Relaxed structures: amorphous Ta82Zr18 oxide

A learned potential made each cell by melting and quenching, and DFT then relaxed it at 0 K.

A cell of the glass, with its volume free (O70Ta24Zr5), relaxed in r2SCAN+rVV10:
99
Lattice="11.0971 0 0 0 11.0971 0 0 0 11.0971" pbc="T T T"
O 8.267 1.947 0.143
O 6.96 6.268 0.125
Ta 2.069 8.818 0.099
O 1.094 7.257 0.288
O 8.366 8.947 0.271
O 5.817 2.979 0.425
Ta 8.328 10.824 0.385
O 0.663 2.104 0.514
Ta 5.802 4.89 0.65
O 5.597 9.132 0.715
Ta 2.128 3.25 0.855
Ta 11.079 5.659 0.968
O 1.456 10.53 1.089
O 10.148 11.053 1.436
O 4.327 5.447 1.581
O 7.151 0.271 1.726
O 3.003 8.612 1.711
O 3.054 2.091 1.908
Ta 6.914 2.224 1.883
O 10.333 4.152 1.863
O 1.85 4.859 1.911
O 6.966 4.346 2.143
O 6.724 7.028 2.527
Ta 5.677 8.715 2.531
O 10.665 6.589 2.596
O 8.519 2.334 2.898
Ta 0.37 0.157 3.013
O 0.268 1.981 3.133
O 5.582 2.017 3.145
O 4.515 10.09 3.289
O 0.818 9.183 3.363
Zr 3.433 5.605 3.451
O 7.131 9.417 3.456
Ta 9.904 3.41 3.629
O 4.397 7.638 3.574
Ta 2.863 9.062 3.609
O 2.269 11.066 3.579
Ta 7.002 5.683 3.794
Zr 3.707 1.554 3.865
O 2.037 7.158 3.899
O 3.195 3.644 3.978
Ta 0.051 7.582 4.062
O 8.714 4.817 4.153
O 5.319 5.102 4.188
O 9.472 8.395 4.317
O 10.502 11.011 4.529
O 0.394 4.193 4.626
O 7.099 6.937 5.238
Ta 7.87 9.037 5.171
O 9.637 2.351 5.304
O 4.742 0.498 5.46
O 2.452 1.891 5.47
Ta 1.917 3.675 5.545
O 3.009 9.111 5.624
O 2.819 5.424 5.725
O 8.202 10.744 5.712
O 0.213 7.09 5.882
O 6.075 9.059 6.04
Ta 9.767 0.751 6.228
Ta 4.514 10.131 6.475
O 8.512 8.081 6.849
Zr 2.618 7.089 6.948
O 0.346 0.989 7.025
O 5.784 5.225 7.049
O 10.438 9.823 7.054
Zr 6.461 7.179 7.303
O 1.402 3.573 7.417
O 4.426 7.666 7.419
Ta 10.332 7.921 7.507
O 3.034 0.002 7.646
O 8.721 1.258 7.792
O 1.248 8.382 7.813
Zr 1.109 10.483 7.949
O 4.543 2.588 8.059
O 10.596 5.958 8.077
O 5.343 10.408 8.144
Ta 5.704 4.038 8.434
O 2.18 5.868 8.47
Ta 0.683 4.73 8.732
O 7.719 6.259 8.651
O 7.364 3.358 8.928
Ta 3.378 1.437 9.107
O 10.271 3.313 9.184
O 9.725 8.127 9.249
O 6.558 8.324 9.275
O 1.485 0.995 9.411
Ta 8.83 2.222 9.396
O 5.062 4.968 9.871
Ta 5.443 9.74 9.935
O 0.802 9.796 9.948
O 9.722 0.367 10.026
O 3.565 8.887 10.069
Ta 8.212 7.275 10.18
O 6.961 10.909 10.161
O 4.27 0.401 10.274
O 3.026 2.94 10.295
O 0.935 4.613 10.659
Ta 0.333 0.374 10.928
O 9.604 6.156 11.038

A cell of the glass, with its volume free (O70Ta24Zr5), relaxed in r2SCAN+rVV10:
99
Lattice="10.9502 0 0 0 10.9502 0 0 0 10.9502" pbc="T T T"
O 10.737 9.82 0.139
O 3.028 1.654 0.191
Ta 1.646 3.053 0.223
O 8.513 0.087 0.329
O 5.208 9.152 0.293
O 10.628 3.712 0.384
Zr 5.197 5.212 0.371
O 7.875 8.636 0.441
O 1.603 7.642 0.72
O 6.6 1.415 0.763
Ta 8.487 6.83 0.809
O 3.427 3.966 0.857
Ta 4.641 2.062 1.113
O 10.294 6.172 1.121
O 6.513 6.668 1.081
Ta 0.346 0.253 1.444
Ta 6.259 8.607 1.704
O 1.407 4.834 1.762
O 0.858 2.187 1.929
O 5.977 3.633 1.867
O 4.577 0.446 2.04
Ta 8.037 0.726 2.163
O 8.781 2.539 2.167
Ta 0.866 6.87 2.235
O 1.873 10.639 2.191
O 4.512 5.617 2.468
O 9.835 0.12 2.633
Zr 10.535 3.812 2.648
O 7.078 10.032 2.569
O 8.648 4.781 2.716
O 8.385 7.485 2.673
O 3.675 2.618 2.847
Ta 3.029 4.457 2.857
O 5.295 7.963 3.229
Ta 7.212 3.512 3.253
O 6.936 1.582 3.446
O 2.352 6.493 3.427
O 0.693 8.364 3.405
Zr 3.304 0.39 3.646
O 10.592 5.852 3.606
O 6.792 5.574 3.877
O 1.551 3.906 4.049
Ta 8.805 6.308 4.186
O 3.263 9.453 4.245
Ta 5.111 6.423 4.316
O 10.281 2.798 4.376
O 1.665 1.108 4.734
O 3.99 4.724 4.726
Ta 2.049 8.13 4.797
O 6.312 3.369 4.978
O 4.379 1.318 5.11
Ta 0.932 2.649 5.403
O 9.368 7.618 5.396
O 8.858 4.855 5.511
O 3.576 7.074 5.539
O 6.183 6.94 5.835
Ta 4.677 2.969 5.869
O 1.056 6.94 6.067
O 1.594 9.406 6.241
O 2.701 3.261 6.335
O 0.496 4.479 6.449
Zr 2.475 5.428 6.473
O 10.519 2.254 6.937
Ta 9.655 4.154 7.079
O 5.12 4.783 7.159
Zr 10.193 7.614 7.258
O 5.211 2.317 7.545
Ta 6.517 6.479 7.65
O 7.663 4.59 7.717
O 8.158 7.242 7.724
O 3.968 10.157 7.734
Ta 2.124 9.741 7.991
O 10.134 5.715 8.152
O 9.817 9.297 8.216
O 1.191 0.38 8.264
O 2.811 6.086 8.25
O 5.584 7.967 8.442
Ta 6.091 3.691 8.58
O 1.115 8.142 8.561
Ta 10.853 1.682 8.882
O 7.438 2.345 8.928
O 9.816 3.444 8.992
O 9.332 0.617 9.143
O 1.42 3.05 9.325
Ta 5.03 9.563 9.285
O 7.249 9.926 9.262
O 6.011 5.54 9.409
O 3.144 8.955 9.645
O 5.338 0.484 9.702
Ta 7.227 0.81 9.944
Ta 2.297 7.072 9.863
Ta 9.214 9.447 9.998
Ta 10.159 5.101 10.114
O 1.037 5.64 10.108
O 9.532 7.466 10.132
O 5.295 3.304 10.322
O 0.462 1.315 10.708
O 8.33 5.215 10.718
O 3.841 6.497 10.741
